Relaxed structures from a DFT study of the aqueous cleavage of the Ge-H bond of GeH2(SiH3)-H (a cluster model of SiGe) by HF; 3 further explicit waters

They can include metastable forms and fragments. Learned potentials proposed many of the starting structures.

The reactants' complex (1 F, 1 Ge, 13 H, 3 O and 1 Si atoms, singlet), relaxed in B3LYP-D4 in a continuum of water:
19
pbc="F F F"
Si 1.127 -1.549 1.283
Ge 0.247 0.21 2.639
H 0.598 -0.024 4.123
F 1.249 0.468 -2.592
O -1.094 -1.062 -2.46
O 0.434 1.942 -0.86
O -1.93 0.731 -0.535
H 0.718 -1.379 -0.132
H 0.63 -2.863 1.767
H 2.612 -1.554 1.352
H 0.828 1.576 2.22
H -1.29 0.28 2.515
H -0.458 1.549 -0.633
H -0.245 -0.611 -2.643
H -1.593 -1.004 -3.289
H 0.948 1.1 -1.846
H 0.958 1.891 -0.044
H -1.735 0.014 -1.188
H -2.005 0.286 0.323

The products' complex (1 F, 1 Ge, 13 H, 3 O and 1 Si atoms, singlet), relaxed in B3LYP-D4 in a continuum of water:
19
pbc="F F F"
Si -0.298 -0.98 1.409
Ge 0.705 -1.006 -0.757
H 1.95 -3.569 1.365
F 0.079 -2.615 -1.449
O -0.477 2.944 -0.093
O -2.476 1.333 -1.119
O 1.601 1.209 0.169
H -1.208 -2.145 1.56
H -1.076 0.27 1.59
H 0.759 -1.051 2.447
H 0.161 -0.071 -1.846
H 2.213 -1.27 -0.859
H -2.023 0.578 -1.527
H -0.343 3.664 -0.728
H -1.208 2.399 -0.473
H 1.41 -4.015 1.068
H -2.992 0.942 -0.395
H 0.894 1.894 0.043
H 2.33 1.488 -0.406
